Relaxed point defects in ScTiCuSe2S2 (P4122)

Each is one defect in a periodic cell, named by the atoms that it adds and removes. Nearby atoms may have rearranged, and its site needn't be the most stable one. Unless it was free, the lattice is the bulk crystal's, which may come from another functional.

One Cu vacancy (Cu7S16Sc8Se16Ti8), relaxed in r2SCAN:
55
Lattice="-7.4132 -7.4132 0 0 7.4132 10.355 -14.8265 14.8265 20.7099" pbc="T T T"
Sc -1.976 0.015 2.595
Se -7.523 -5.485 2.687
S -9.391 -3.653 5.057
Se -5.482 -0.108 5.099
Sc -7.415 -1.994 5.176
S -3.756 5.452 7.645
Se -7.305 1.931 7.704
Ti -5.453 3.703 7.77
S -3.748 1.966 7.895
Cu -1.984 5.442 9.059
S -5.439 3.657 10.239
Se -9.351 0.115 10.274
Se -12.895 0.108 10.418
Ti -11.124 1.96 10.351
Sc -7.409 1.979 10.392
S -9.374 3.657 10.476
Cu -5.435 5.437 11.648
S -11.089 1.967 12.817
Se -7.526 5.492 12.859
Sc -9.407 7.412 12.945
Se -14.935 1.931 13.023
Ti -9.31 3.643 12.963
S -11.066 5.435 13.065
Cu -5.437 9.389 14.238
S -16.788 3.751 15.411
Se -12.898 7.304 15.434
Sc -14.811 5.437 15.526
Ti -11.183 5.517 15.513
Se -9.335 7.3 15.617
S -5.446 11.151 15.659
Cu -9.39 9.392 16.828
Se -14.723 9.349 18.037
S -11.159 12.87 18.011
Sc -12.847 7.417 18.084
Ti -12.884 11.143 18.061
S -11.17 9.387 18.238
Se -7.298 12.889 18.202
Cu -9.384 12.842 19.418
Se -16.744 7.52 20.625
S -12.861 11.078 20.581
Sc -14.812 9.4 20.701
Se -20.304 7.517 20.794
Ti -18.51 9.356 20.77
S -16.783 11.08 20.82
Cu -12.845 12.838 22.015
S -18.459 9.372 23.157
Se -14.947 12.893 23.211
Ti -16.797 11.089 23.296
S -18.489 12.865 23.42
Ti -18.564 12.856 25.891
Se -16.76 14.705 25.975
S -12.868 18.608 26.029
Cu -16.815 16.807 27.171
Sc -20.253 14.841 28.485
Se -14.72 20.322 28.561
